Relaxed structures from a DFT study of these cases:
- MoCl5 adsorbed on a full inhibitor layer of 1-octanethiol (bound by OctSH + OH* → C8H17S* + H2O; 4.5 per nm²) on amorphous Al2O3 with 7.2 OH per nm²
- the reaction [C8H17S]* + MoCl5 → Cl* + [C8H17S]MoCl4 at a full inhibitor layer of 1-octanethiol (bound by OctSH + OH* → C8H17S* + H2O; 4.5 per nm²) on amorphous Al2O3 with 7.2 OH per nm²
- the reaction O-H* + MoCl5 → O-MoCl4* + HCl at a full inhibitor layer of 1-octanethiol (bound by OctSH + OH* → C8H17S* + H2O; 4.5 per nm²) on amorphous Al2O3 with 7.2 OH per nm²
- the reaction MoCl5 → MoCl4* + Cl* at a full inhibitor layer of 1-octanethiol (bound by OctSH + OH* → C8H17S* + H2O; 4.5 per nm²) on amorphous Al2O3 with 7.2 OH per nm²
- MoCl5 adsorbed on a full inhibitor layer of 1-octanethiol (bound by OctSH + OH* → C8H17S* + H2O; 4.5 per nm²), less one molecule per cell, on amorphous Al2O3 with 7.2 OH per nm²
- the reaction [C8H17S]* + MoCl5 → Cl* + [C8H17S]MoCl4 at a full inhibitor layer of 1-octanethiol (bound by OctSH + OH* → C8H17S* + H2O; 4.5 per nm²), less one molecule per cell, on amorphous Al2O3 with 7.2 OH per nm²
- the reaction MoCl5 → MoCl4* + Cl* at a full inhibitor layer of 1-octanethiol (bound by OctSH + OH* → C8H17S* + H2O; 4.5 per nm²), less one molecule per cell, on amorphous Al2O3 with 7.2 OH per nm²
- the reaction O-H* + MoCl5 → O-MoCl4* + HCl at a full inhibitor layer of 1-octanethiol (bound by OctSH + OH* → C8H17S* + H2O; 4.5 per nm²), less one molecule per cell, on amorphous Al2O3 with 7.2 OH per nm²

They can include metastable forms and reference structures, such as a clean host or a free molecule. Learned potentials proposed many of the starting structures, and made any amorphous part.

A slab (Al36C40Cl5H94MoO56S5, net moment 1.3 μB), relaxed in r2SCAN+rVV10 with the first 52 atoms held:
237
Lattice="10.3634 0 0 -0.0736 10.699 0 0 0 37.5" pbc="T T F"
H 0.559 4.656 6
H 9.607 0.713 6.199
H 5.632 10.403 6.731
O 0.467 5.129 6.829
O 9.748 10.666 6.761
H 9.216 6.821 7.071
O 5.081 10.394 7.52
H 5.85 3.325 7.611
H 1.074 0.032 7.696
O 8.667 6.339 7.703
O 9.895 2.857 7.856
O 7.309 9.059 7.923
O 7.394 1.112 8.008
O 5.21 2.731 8.013
O 2.407 3.369 8.13
Al 9.449 4.684 8.081
Al 1.776 5.05 8.104
O 2.843 6.349 8.106
Al 8.641 10.293 8.097
O 1.708 0.529 8.281
Al 1.059 2.227 8.485
Al 5.694 1.061 8.626
O 7.882 4.029 8.639
O 9.609 8.793 8.656
Al 8.473 2.212 8.85
Al 5.698 9.097 8.78
Al 8.071 7.672 8.858
O 3.776 9.044 9.201
Al 3.864 3.176 9.336
O 0.419 4.942 9.326
O 9.387 0.712 9.424
Al 3.141 7.388 9.432
O 4.031 1.361 9.509
O 6.329 7.542 9.528
Al 2.936 10.63 9.5
O 5.972 10.427 9.972
Al 6.879 4.149 10.114
O 0.801 2.328 10.245
O 5.134 4.168 10.174
Al 10.305 8.272 10.16
O 1.593 7.613 10.329
O 9.011 7.104 10.36
O 7.605 2.534 10.503
O 2.728 4.054 10.619
Al 0.226 0.58 10.739
O 4.096 6.629 10.674
Al 0.954 4.024 10.782
O 1.936 10.629 10.955
O 7.274 5.504 11.122
Al 5.875 6.843 11.183
O 9.971 9.604 11.252
Al 4.009 4.947 11.604
Al 5.875 10.144 11.648
Al 8.892 5.905 11.687
O 10.049 4.529 11.907
Al 8.063 1.87 12.089
Al 1.995 7.252 12.073
O 9.74 1.27 12.22
O 6.391 8.502 12.174
O 6.851 0.663 12.537
O 2.472 5.628 12.59
O 5.244 5.977 12.633
O 4.424 10.583 12.628
O 0.348 7.46 12.733
Al 2.571 10.44 12.667
O 4.509 3.614 12.793
Al 10.101 9.123 12.906
O 2.819 8.548 12.996
O 7.728 3.206 13.188
O 2.363 1.446 13.364
O 8.622 5.912 13.438
O 0.922 10.219 13.53
Al 0.423 1.237 13.726
Al 6.086 3.499 13.745
Al 9.508 4.306 13.8
Al 3.59 2.562 13.861
Al 7.047 8.568 13.899
O 8.812 8.565 13.939
Al 5.624 0.42 14.005
O 0.149 2.901 14.24
Al 2.184 5.33 14.315
Al 5.201 6.219 14.35
Al 9.748 6.943 14.433
O 5.227 2.05 14.493
O 0.489 5.505 14.587
Al 2.984 8.23 14.75
O 6.846 10.165 14.759
O 2.79 3.76 14.939
O 6.113 4.804 14.935
O 3.47 6.511 14.889
O 6.11 7.545 14.878
O 9.554 0.834 15.082
O 8.725 4.042 15.531
S 3.936 10.111 15.58
H 2.21 3.339 15.653
Al 9.616 2.528 15.849
Al 8.184 10.623 15.833
O 8.651 6.685 15.945
S 0.989 8.266 15.869
Al 7.542 5.256 15.979
H 8.382 7.55 16.337
H 1.074 6.065 16.813
H 5.596 8.928 16.852
O 8.444 9.238 16.861
C 4.926 9.757 17.084
S 7.698 1.71 17.218
S 1.098 2.303 17.176
C 1.289 7.052 17.224
H 5.521 10.667 17.198
H 9.303 9.225 17.294
H 2.348 7.096 17.491
S 6.357 5.279 17.885
H 0.963 4.535 18.09
H 9.724 7.285 18.121
C 4.088 9.532 18.329
H 3.176 10.136 18.278
C 0.408 7.319 18.432
H 3.779 8.483 18.391
H 3.26 3.438 18.529
C 1.116 3.547 18.523
H 0.665 9.48 18.541
H 7.306 7.358 18.681
C 8.22 1 18.842
H 7.893 10.641 18.787
H 9.309 1.082 18.903
C 7.194 6.352 19.1
H 0.536 6.477 19.122
H 0.277 3.342 19.188
C 0.69 8.602 19.202
C 2.449 3.493 19.263
H 8.196 5.961 19.298
H 5.24 0.277 19.47
H 2.71 5.609 19.537
H 1.71 8.565 19.601
H 5.806 9.349 19.632
C 4.873 9.927 19.576
H 6.564 2.062 19.746
H 2.497 2.568 19.851
H 9.057 8.919 19.946
C 7.532 1.647 20.045
H 8.386 3.635 20.214
C 2.687 4.704 20.162
H 5.379 6.777 20.169
C 10.067 8.771 20.349
C 6.374 6.367 20.379
H 3.69 4.624 20.596
H 6.212 5.331 20.698
H 3.108 10.261 20.739
H 0.138 0.158 20.792
H 7.308 0.84 20.752
C 8.329 2.707 20.798
H 9.361 2.356 20.934
H 0.656 4.932 20.903
H 10.024 7.83 20.913
C 4.077 9.76 20.86
H 3.852 8.697 21.022
C 1.683 4.896 21.293
H 7.104 8.201 21.268
C 0.046 9.893 21.317
H 1.874 7.036 21.43
C 7.028 7.135 21.518
H 8.059 6.783 21.649
H 1.065 9.736 21.693
H 4.998 0.704 21.972
H 1.722 4.027 21.963
H 6.711 3.384 22.066
C 1.965 6.163 22.091
H 8.442 10.207 22.148
C 4.767 10.323 22.097
C 7.721 2.968 22.174
H 5.764 9.876 22.201
H 3.01 6.144 22.425
C 9.451 9.954 22.499
H 7.587 1.998 22.672
H 8.583 4.883 22.683
H 5.245 7.335 22.707
C 6.266 6.95 22.821
H 9.371 8.953 22.94
H 6.158 5.876 23.01
H 0.017 6.435 22.982
H 10.031 1.243 23.142
H 9.598 3.512 23.071
C 8.557 3.861 23.081
H 2.96 10.495 23.25
C 1.064 6.352 23.304
C 3.963 10.06 23.362
H 1.432 8.459 23.483
H 3.811 8.98 23.465
C 9.951 0.239 23.578
H 1.113 5.455 23.933
H 7.005 8.679 23.878
H 0.522 10.674 23.916
Cl 4.28 4.164 24.035
C 6.925 7.596 24.029
H 7.955 7.227 24.111
C 1.448 7.574 24.128
H 7.994 0.536 24.473
C 8.053 3.876 24.521
H 2.487 7.458 24.452
H 4.776 0.985 24.551
H 7.046 4.309 24.554
C 4.595 10.596 24.637
H 5.613 10.203 24.732
C 9.01 0.265 24.774
Cl 1.807 2.402 24.853
H 7.943 2.842 24.866
H 9.885 7.974 25.037
H 9.044 5.67 25.168
H 5.142 7.645 25.229
C 6.182 7.31 25.327
C 0.559 7.812 25.338
H 8.886 9.984 25.252
H 9.978 4.212 25.409
H 9.339 0.985 25.528
C 8.965 4.626 25.482
H 6.126 6.225 25.478
H 2.78 10.642 25.834
H 0.879 8.691 25.904
C 3.792 10.23 25.879
H 0.57 6.956 26.016
H 3.694 9.145 25.97
Mo 3.357 3.502 26.072
H 6.855 9.042 26.41
Cl 3.024 5.643 26.616
H 7.849 7.618 26.648
C 6.81 7.956 26.555
Cl 5.308 2.738 26.808
H 4.26 10.596 26.795
C 8.499 4.557 26.928
H 7.493 4.971 27.038
H 8.472 3.523 27.282
H 9.163 5.116 27.592
C 6.051 7.643 27.837
H 5.023 8.008 27.782
Cl 2.226 2.843 27.973
H 6.006 6.565 28.013
H 6.522 8.103 28.708

A slab (Al36C40Cl5H94MoO56S5, net moment 1.3 μB), relaxed in r2SCAN+rVV10 with the first 52 atoms held:
237
Lattice="10.3634 0 0 -0.0736 10.699 0 0 0 37.5" pbc="T T F"
H 0.559 4.656 6
H 9.607 0.713 6.199
H 5.632 10.403 6.731
O 0.467 5.129 6.829
O 9.748 10.666 6.761
H 9.216 6.821 7.071
O 5.081 10.394 7.52
H 5.85 3.325 7.611
H 1.074 0.032 7.696
O 8.667 6.339 7.703
O 9.895 2.857 7.856
O 7.309 9.059 7.923
O 7.394 1.112 8.008
O 5.21 2.731 8.013
O 2.407 3.369 8.13
Al 9.449 4.684 8.081
Al 1.776 5.05 8.104
O 2.843 6.349 8.106
Al 8.641 10.293 8.097
O 1.708 0.529 8.281
Al 1.059 2.227 8.485
Al 5.694 1.061 8.626
O 7.882 4.029 8.639
O 9.609 8.793 8.656
Al 8.473 2.212 8.85
Al 5.698 9.097 8.78
Al 8.071 7.672 8.858
O 3.776 9.044 9.201
Al 3.864 3.176 9.336
O 0.419 4.942 9.326
O 9.387 0.712 9.424
Al 3.141 7.388 9.432
O 4.031 1.361 9.509
O 6.329 7.542 9.528
Al 2.936 10.63 9.5
O 5.972 10.427 9.972
Al 6.879 4.149 10.114
O 0.801 2.328 10.245
O 5.134 4.168 10.174
Al 10.305 8.272 10.16
O 1.593 7.613 10.329
O 9.011 7.104 10.36
O 7.605 2.534 10.503
O 2.728 4.054 10.619
Al 0.226 0.58 10.739
O 4.096 6.629 10.674
Al 0.954 4.024 10.782
O 1.936 10.629 10.955
O 7.274 5.504 11.122
Al 5.875 6.843 11.183
O 9.971 9.604 11.252
Al 4.009 4.947 11.604
Al 8.893 5.906 11.686
Al 5.875 10.148 11.651
O 10.05 4.531 11.907
Al 8.063 1.874 12.091
Al 1.995 7.249 12.069
O 9.74 1.271 12.217
O 6.39 8.499 12.168
O 6.85 0.669 12.539
O 2.472 5.628 12.591
O 5.245 5.975 12.634
O 4.426 10.582 12.644
O 0.351 7.459 12.733
Al 2.573 10.442 12.664
O 4.51 3.621 12.803
Al 10.105 9.121 12.905
O 2.823 8.551 12.977
O 7.726 3.209 13.193
O 2.365 1.445 13.369
O 8.624 5.919 13.437
O 0.926 10.219 13.522
Al 0.424 1.238 13.723
Al 6.087 3.498 13.76
Al 9.499 4.313 13.805
Al 3.592 2.562 13.862
Al 7.05 8.547 13.887
O 8.816 8.565 13.939
Al 5.632 0.415 14.018
O 0.128 2.901 14.234
Al 2.181 5.337 14.317
Al 5.201 6.209 14.352
Al 9.748 6.945 14.441
O 5.224 2.046 14.496
O 0.49 5.508 14.6
Al 2.981 8.246 14.728
O 6.852 10.141 14.738
O 2.768 3.753 14.938
O 3.469 6.521 14.886
O 6.127 7.522 14.875
O 6.108 4.798 14.96
O 9.551 0.818 15.062
O 8.715 4.049 15.537
H 2.156 3.307 15.6
S 3.984 10.073 15.625
Al 9.575 2.513 15.83
S 0.989 8.308 15.838
Al 8.19 10.594 15.805
Al 7.537 5.263 16.013
O 8.653 6.688 15.951
H 8.395 7.557 16.343
H 1.234 6.142 16.835
H 5.135 8.367 16.873
O 8.438 9.227 16.856
S 7.619 1.672 17.143
C 4.874 9.4 17.099
H 5.807 9.961 17.148
S 1.028 2.222 17.166
C 1.357 7.152 17.223
H 9.254 9.245 17.366
H 2.405 7.29 17.503
H 0.942 4.546 17.831
S 6.435 5.29 17.982
H 3.317 3.594 18.06
H 9.768 7.297 18.091
H 2.998 9.669 18.122
C 1.186 3.615 18.342
C 0.445 7.379 18.416
C 4.056 9.576 18.374
H 7.182 7.551 18.453
H 0.649 9.544 18.484
H 4.564 0.98 18.579
C 8.145 0.988 18.774
H 9.239 0.983 18.799
H 7.727 10.652 18.783
C 2.604 3.63 18.892
C 7.101 6.631 19.041
H 4.153 8.67 18.984
H 0.454 3.475 19.138
H 2.918 5.744 19.134
H 0.602 6.548 19.112
C 4.553 0.08 19.208
C 0.68 8.682 19.167
H 8.107 6.357 19.372
H 2.754 2.71 19.464
H 8.41 3.719 19.638
H 1.696 8.675 19.576
H 5.509 10.627 19.551
H 6.544 2.086 19.701
C 2.925 4.84 19.758
C 7.559 1.761 19.945
H 5.166 7.018 19.888
H 9.043 8.996 19.901
H 2.635 0.548 20.028
H 3.958 4.744 20.109
C 6.187 6.835 20.242
C 10.056 8.885 20.305
C 3.634 0.29 20.401
C 8.364 2.957 20.426
H 0.115 0.295 20.581
H 9.396 2.643 20.638
H 0.975 5.21 20.64
H 6.724 8.899 20.571
H 7.461 1.059 20.783
H 6.139 5.905 20.82
H 4.316 2.288 20.879
H 10.034 7.977 20.924
H 3.439 10.036 20.935
C 2.014 5.06 20.959
H 2.538 7.134 21.11
C 6.628 7.974 21.156
C 0.039 10.076 21.185
C 4.088 1.349 21.401
H 6.723 3.872 21.463
H 1.065 9.961 21.55
H 2.002 4.162 21.588
H 8.654 5.493 21.594
H 7.627 7.762 21.553
C 7.744 3.539 21.689
C 2.471 6.26 21.774
H 5.023 1.037 21.879
H 2.086 1.879 21.948
H 4.673 8.464 21.911
H 8.445 10.408 22.016
H 3.496 6.082 22.127
C 8.528 4.678 22.321
C 5.661 8.209 22.311
H 7.635 2.736 22.431
C 9.468 10.246 22.371
C 3.019 1.597 22.455
H 9.542 4.333 22.565
H 0.553 6.751 22.616
H 10.021 1.611 22.717
H 6.282 10.226 22.743
H 5.523 7.269 22.862
H 9.437 9.308 22.941
H 2.796 0.652 22.967
H 3.641 3.588 22.988
C 1.584 6.607 22.959
H 2.091 8.692 22.987
C 9.955 0.681 23.296
H 6.85 5.567 23.324
C 6.108 9.289 23.288
C 3.355 2.658 23.495
C 7.855 5.212 23.58
H 8.773 7.152 23.553
H 0.605 0.484 23.661
H 1.556 5.76 23.657
C 2.072 7.849 23.69
H 7.076 9.012 23.723
H 1.286 3.197 23.861
H 3.111 7.685 23.985
H 4.147 9.853 23.959
H 8.003 1.101 24.143
H 4.235 2.351 24.073
H 7.707 4.386 24.287
C 8.634 6.326 24.262
C 2.178 2.916 24.428
C 5.099 9.534 24.401
C 9.018 0.878 24.477
H 9.639 5.964 24.499
H 0.227 8.471 24.658
H 5.851 0.808 24.942
C 1.259 8.224 24.919
H 4.888 8.586 24.913
H 1.928 2.02 25.003
H 9.345 1.701 25.117
H 2.382 3.719 25.137
H 8.894 10.675 25.092
Cl 4.531 5.563 25.215
H 6.978 7.242 25.33
H 1.692 9.088 25.43
C 5.535 10.559 25.437
C 7.976 6.844 25.531
H 1.232 7.4 25.636
H 6.462 10.223 25.915
H 3.63 0.506 26.038
H 8.566 7.64 25.993
H 7.872 6.041 26.264
C 4.537 0.096 26.492
Cl 6.268 3.36 26.734
H 4.19 9.86 26.989
H 4.874 0.801 27.254
Mo 4.64 4.896 27.358
Cl 3.083 6.527 27.886
Cl 3.306 3.28 28.098
Cl 6.12 5.903 28.696

A slab (Al36C40Cl5H94MoO56S5, net moment 1 μB), relaxed in r2SCAN+rVV10 with the first 52 atoms held:
237
Lattice="10.3634 0 0 -0.0736 10.699 0 0 0 37.5" pbc="T T F"
H 0.559 4.656 6
H 9.607 0.713 6.199
H 5.632 10.403 6.731
O 0.467 5.129 6.829
O 9.748 10.666 6.761
H 9.216 6.821 7.071
O 5.081 10.394 7.52
H 5.85 3.325 7.611
H 1.074 0.032 7.696
O 8.667 6.339 7.703
O 9.895 2.857 7.856
O 7.309 9.059 7.923
O 7.394 1.112 8.008
O 5.21 2.731 8.013
O 2.407 3.369 8.13
Al 9.449 4.684 8.081
Al 1.776 5.05 8.104
O 2.843 6.349 8.106
Al 8.641 10.293 8.097
O 1.708 0.529 8.281
Al 1.059 2.227 8.485
Al 5.694 1.061 8.626
O 7.882 4.029 8.639
O 9.609 8.793 8.656
Al 8.473 2.212 8.85
Al 5.698 9.097 8.78
Al 8.071 7.672 8.858
O 3.776 9.044 9.201
Al 3.864 3.176 9.336
O 0.419 4.942 9.326
O 9.387 0.712 9.424
Al 3.141 7.388 9.432
O 4.031 1.361 9.509
O 6.329 7.542 9.528
Al 2.936 10.63 9.5
O 5.972 10.427 9.972
Al 6.879 4.149 10.114
O 0.801 2.328 10.245
O 5.134 4.168 10.174
Al 10.305 8.272 10.16
O 1.593 7.613 10.329
O 9.011 7.104 10.36
O 7.605 2.534 10.503
O 2.728 4.054 10.619
Al 0.226 0.58 10.739
O 4.096 6.629 10.674
Al 0.954 4.024 10.782
O 1.936 10.629 10.955
O 7.274 5.504 11.122
Al 5.875 6.843 11.183
O 9.971 9.604 11.252
Al 4.009 4.947 11.604
Al 5.877 10.143 11.648
Al 8.89 5.908 11.686
O 10.049 4.535 11.906
Al 8.063 1.871 12.091
Al 1.994 7.253 12.073
O 9.739 1.267 12.218
O 6.397 8.501 12.173
O 6.856 0.658 12.541
O 2.471 5.629 12.587
O 5.244 5.977 12.633
O 4.425 10.583 12.625
O 0.35 7.466 12.739
Al 2.573 10.44 12.667
O 4.51 3.616 12.796
Al 10.103 9.128 12.908
O 2.819 8.547 12.997
O 7.724 3.207 13.19
O 2.36 1.448 13.359
O 8.622 5.926 13.437
O 0.927 10.218 13.532
Al 0.422 1.237 13.722
Al 6.085 3.5 13.752
Al 9.509 4.321 13.799
Al 3.591 2.56 13.859
Al 7.051 8.563 13.898
Al 5.628 0.416 14.006
O 8.818 8.576 13.952
O 0.129 2.9 14.228
Al 2.186 5.33 14.312
Al 5.2 6.218 14.35
Al 9.752 6.95 14.439
O 5.227 2.047 14.493
O 0.492 5.508 14.582
Al 2.977 8.228 14.75
O 6.848 10.157 14.764
O 2.781 3.755 14.934
O 6.109 4.804 14.944
O 3.47 6.509 14.888
O 6.12 7.536 14.877
O 9.547 0.822 15.067
O 8.725 4.068 15.527
H 2.186 3.326 15.631
S 3.931 10.109 15.566
Al 9.577 2.527 15.819
Al 8.199 10.592 15.836
S 0.996 8.252 15.898
Al 7.536 5.278 15.985
O 8.662 6.695 15.953
H 8.408 7.557 16.359
H 1.046 6.036 16.812
H 5.512 8.851 16.872
O 8.463 9.241 16.904
S 1.078 2.264 17.12
C 4.929 9.753 17.062
H 5.612 10.603 17.1
S 7.662 1.704 17.153
C 1.294 7.011 17.233
H 9.317 9.248 17.347
H 2.36 7.025 17.477
S 6.33 5.353 17.882
H 0.859 4.451 18.13
H 3.293 3.601 18.246
H 9.76 7.343 18.179
C 4.122 9.706 18.346
H 3.268 10.388 18.281
C 1.16 3.468 18.494
C 0.449 7.282 18.468
H 3.719 8.701 18.506
H 7.396 7.348 18.745
H 0.876 9.403 18.68
H 9.392 1.142 18.752
C 8.316 1.321 18.831
C 2.572 3.508 19.065
C 7.193 6.35 19.147
H 0.521 6.396 19.111
H 7.834 0.401 19.17
H 5.472 0.427 19.296
H 0.439 3.162 19.255
H 8.436 3.403 19.345
C 0.854 8.494 19.296
H 8.155 5.882 19.381
H 2.745 5.608 19.504
C 5.01 10.122 19.512
H 2.781 2.548 19.553
H 5.885 9.46 19.569
H 1.881 8.351 19.652
C 8.007 2.484 19.761
H 6.924 2.65 19.779
C 2.785 4.655 20.048
H 5.373 6.901 20.153
H 9.302 8.992 20.159
H 3.802 4.588 20.449
C 6.332 6.428 20.4
C 10.301 8.687 20.498
H 6.094 5.408 20.726
H 3.443 0.026 20.762
H 0.77 4.829 20.825
C 4.302 10.155 20.857
H 10.163 7.717 20.995
H 0.569 10.675 21.06
H 9.613 2.159 21.171
C 8.519 2.26 21.177
C 1.794 4.699 21.204
H 4.011 9.138 21.154
H 7.204 8.211 21.252
C 7.003 7.173 21.546
C 0.47 9.681 21.52
H 5.503 1.106 21.639
H 8.128 1.308 21.558
H 1.798 3.735 21.731
H 7.985 6.723 21.745
H 2.161 6.772 21.656
H 8.519 4.334 21.78
H 1.485 9.381 21.809
C 5.245 0.081 21.938
H 6.123 10.234 21.996
C 8.114 3.377 22.134
H 7.02 3.482 22.114
C 2.098 5.814 22.193
H 8.966 10.122 22.508
H 3.09 5.647 22.632
H 5.206 7.621 22.657
C 6.184 7.153 22.832
C 9.972 9.77 22.772
H 0.086 6.172 22.88
H 5.976 6.112 23.11
H 9.835 8.761 23.181
C 4.601 0.106 23.315
H 3.648 0.648 23.268
C 1.068 5.92 23.306
H 0.355 0.993 23.46
C 8.559 3.117 23.567
H 9.655 3.079 23.61
H 4.282 9.779 23.621
H 7.051 8.906 23.733
H 0.946 4.936 23.776
H 8.21 2.121 23.862
H 1.527 7.931 23.923
C 0.195 10.672 23.851
C 6.892 7.85 23.986
H 5.67 1.798 24.102
H 7.894 7.418 24.092
H 1.218 10.347 24.076
H 6.478 0.26 24.344
C 5.496 0.748 24.366
H 8.476 5.122 24.364
C 1.438 6.937 24.376
H 6.959 4.245 24.456
C 8.045 4.135 24.576
H 2.433 6.695 24.764
H 8.772 0.267 24.929
H 9.801 7.253 25.144
C 9.731 10.668 25.129
H 5.154 8.159 25.228
Cl 4.386 4.302 25.315
C 6.167 7.745 25.32
C 0.427 6.972 25.513
H 6.032 6.688 25.575
H 9.7 9.668 25.567
Cl 1.648 2.908 25.665
C 4.915 0.661 25.767
H 3.946 1.163 25.812
H 10.205 0.654 25.878
C 8.342 3.743 26.018
H 0.325 5.988 25.982
H 4.688 10.32 26.063
H 7.923 2.747 26.206
H 9.425 3.641 26.153
H 7.01 9.513 26.212
H 0.707 7.682 26.293
H 5.572 1.126 26.505
H 7.93 8.057 26.506
C 6.907 8.449 26.451
H 8.204 5.732 26.872
C 7.793 4.732 27.035
H 6.705 4.807 26.956
Mo 2.947 4.076 27.123
Cl 3.214 6.284 27.472
C 6.231 8.287 27.805
H 5.214 8.687 27.787
H 8.04 4.435 28.057
H 6.163 7.232 28.082
Cl 4.255 2.927 28.463
Cl 1.079 4.167 28.468
H 6.78 8.806 28.592

A slab (Al36C40H94O56S5), relaxed in r2SCAN+rVV10 with the first 52 atoms held:
231
Lattice="10.3634 0 0 -0.0736 10.699 0 0 0 35" pbc="T T F"
H 0.559 4.656 6
H 9.607 0.713 6.199
H 5.632 10.403 6.731
O 0.467 5.129 6.829
O 9.748 10.666 6.761
H 9.216 6.821 7.071
O 5.081 10.394 7.52
H 5.85 3.325 7.611
H 1.074 0.032 7.696
O 8.667 6.339 7.703
O 9.895 2.857 7.856
O 7.309 9.059 7.923
O 7.394 1.112 8.008
O 5.21 2.731 8.013
O 2.407 3.369 8.13
Al 9.449 4.684 8.081
Al 1.776 5.05 8.104
O 2.843 6.349 8.106
Al 8.641 10.293 8.097
O 1.708 0.529 8.281
Al 1.059 2.227 8.485
Al 5.694 1.061 8.626
O 7.882 4.029 8.639
O 9.609 8.793 8.656
Al 8.473 2.212 8.85
Al 5.698 9.097 8.78
Al 8.071 7.672 8.858
O 3.776 9.044 9.201
Al 3.864 3.176 9.336
O 0.419 4.942 9.326
O 9.387 0.712 9.424
Al 3.141 7.388 9.432
O 4.031 1.361 9.509
O 6.329 7.542 9.528
Al 2.936 10.63 9.5
O 5.972 10.427 9.972
Al 6.879 4.149 10.114
O 0.801 2.328 10.245
O 5.134 4.168 10.174
Al 10.305 8.272 10.16
O 1.593 7.613 10.329
O 9.011 7.104 10.36
O 7.605 2.534 10.503
O 2.728 4.054 10.619
Al 0.226 0.58 10.739
O 4.096 6.629 10.674
Al 0.954 4.024 10.781
O 1.936 10.629 10.955
O 7.274 5.504 11.122
Al 5.875 6.843 11.183
O 9.971 9.604 11.252
Al 4.009 4.947 11.604
Al 8.894 5.905 11.684
Al 5.875 10.149 11.652
O 10.05 4.529 11.907
Al 8.065 1.874 12.09
Al 1.995 7.248 12.068
O 9.742 1.27 12.22
O 6.392 8.502 12.167
O 6.851 0.669 12.538
O 2.471 5.627 12.592
O 5.243 5.976 12.635
O 0.352 7.458 12.734
Al 2.574 10.441 12.664
O 4.428 10.581 12.65
O 4.511 3.617 12.799
Al 10.106 9.119 12.904
O 2.821 8.551 12.975
O 7.728 3.208 13.19
O 2.37 1.443 13.378
O 8.624 5.917 13.433
O 0.927 10.219 13.522
Al 0.429 1.239 13.723
Al 6.088 3.503 13.756
Al 9.497 4.311 13.804
Al 3.593 2.567 13.867
Al 7.049 8.556 13.888
O 8.815 8.565 13.939
Al 5.637 0.42 14.019
O 0.138 2.903 14.235
Al 2.18 5.341 14.318
Al 5.201 6.214 14.354
Al 9.738 6.942 14.442
O 5.226 2.049 14.5
O 0.488 5.513 14.605
Al 2.975 8.25 14.727
O 6.86 10.154 14.743
O 2.782 3.765 14.941
O 3.464 6.528 14.888
O 6.11 7.541 14.869
O 6.11 4.802 14.953
O 9.575 0.82 15.078
O 8.715 4.044 15.53
H 2.19 3.347 15.642
S 3.983 10.065 15.632
Al 9.591 2.522 15.834
S 0.981 8.314 15.85
Al 8.201 10.602 15.807
O 8.637 6.679 15.948
Al 7.53 5.242 16.032
H 8.368 7.545 16.335
H 1.171 6.15 16.851
H 4.974 8.248 16.872
O 8.444 9.226 16.85
C 4.82 9.304 17.095
H 5.811 9.759 17.143
S 7.669 1.668 17.175
S 1.041 2.349 17.206
C 1.309 7.157 17.243
H 9.298 9.217 17.293
H 2.355 7.272 17.539
H 0.754 4.646 17.901
S 6.443 5.225 17.985
H 9.707 7.371 18.079
H 2.959 9.58 18.136
H 4.438 0.979 18.418
C 1 3.723 18.421
H 3.145 3.807 18.355
C 0.379 7.403 18.423
C 4.025 9.548 18.369
H 7.169 7.501 18.454
H 0.634 9.56 18.562
C 8.283 0.985 18.776
H 9.372 1.083 18.789
H 7.963 10.623 18.758
C 7.083 6.581 19.041
H 4.176 8.692 19.039
C 4.504 0.119 19.099
H 0.199 3.523 19.134
C 2.354 3.799 19.114
H 0.48 6.552 19.103
C 0.654 8.675 19.214
H 5.559 0.03 19.381
H 2.557 5.922 19.436
H 8.08 6.323 19.411
H 1.674 8.63 19.612
H 6.594 1.903 19.722
H 2.487 2.875 19.683
H 8.311 3.691 19.749
H 5.114 6.927 19.81
H 2.633 0.601 20.035
C 7.629 1.659 19.972
C 2.558 5.001 20.032
H 9.031 9.002 19.982
C 6.125 6.78 20.206
C 3.663 0.381 20.341
H 3.572 4.934 20.445
C 10.046 8.862 20.371
C 8.298 2.909 20.518
H 6.546 8.871 20.521
H 4.349 2.408 20.584
H 0.126 0.259 20.704
H 7.582 0.917 20.78
H 9.339 2.691 20.791
H 0.548 5.291 20.807
H 6.081 5.856 20.795
H 3.536 10.165 20.948
H 10.015 7.937 20.962
C 6.493 7.947 21.113
C 4.199 1.515 21.205
C 1.569 5.149 21.184
C 0.055 10.024 21.281
H 6.511 3.651 21.435
H 2.015 7.231 21.487
H 7.496 7.795 21.53
H 5.195 1.25 21.577
H 1.088 9.892 21.627
C 7.532 3.392 21.743
H 1.542 4.221 21.769
H 8.255 5.421 21.808
H 4.49 8.282 21.817
H 2.288 2.073 22.029
C 1.947 6.315 22.091
H 8.467 10.307 22.145
C 5.49 8.131 22.245
C 3.306 1.867 22.385
H 7.425 2.552 22.444
H 3.877 3.931 22.511
C 8.146 4.564 22.487
H 2.96 6.145 22.481
C 9.5 10.17 22.485
H 5.935 10.207 22.601
H 9.992 1.553 22.813
H 9.161 4.306 22.816
H 5.426 7.202 22.825
H -0.005 6.779 22.886
H 3.215 0.998 23.05
H 9.502 9.234 23.059
C 3.822 3.062 23.177
C 5.814 9.284 23.184
C 1.002 6.56 23.259
C 9.961 0.626 23.4
H 6.279 5.182 23.354
H 4.853 2.867 23.493
H 1.554 8.614 23.56
C 7.302 4.966 23.69
H 6.78 9.105 23.673
H 3.775 9.663 23.74
H 0.619 0.469 23.767
H 7.953 7.009 23.765
H 0.909 5.643 23.855
H 1.924 3.552 24.101
H 7.987 0.978 24.226
C 1.481 7.696 24.156
C 4.738 9.491 24.239
C 2.966 3.391 24.391
H 7.217 4.108 24.37
C 7.846 6.162 24.455
H 2.501 7.473 24.487
C 9.007 0.797 24.574
H 5.198 0.869 24.639
H 8.855 5.933 24.809
H 4.611 8.564 24.812
H 3.315 4.293 24.901
H 2.981 2.571 25.112
H 9.94 8.2 25.073
H 9.296 1.636 25.211
C 5.012 10.634 25.204
H 8.911 10.596 25.194
H 5.95 6.788 25.295
C 0.597 7.945 25.37
C 6.966 6.566 25.629
H 5.971 10.465 25.706
H 3.013 0.254 25.754
H 0.54 7.055 26.003
H 0.982 8.765 25.98
H 7.352 7.452 26.138
C 3.979 0.086 26.24
H 6.901 5.76 26.364
H 3.812 9.879 26.844
H 4.163 0.923 26.916
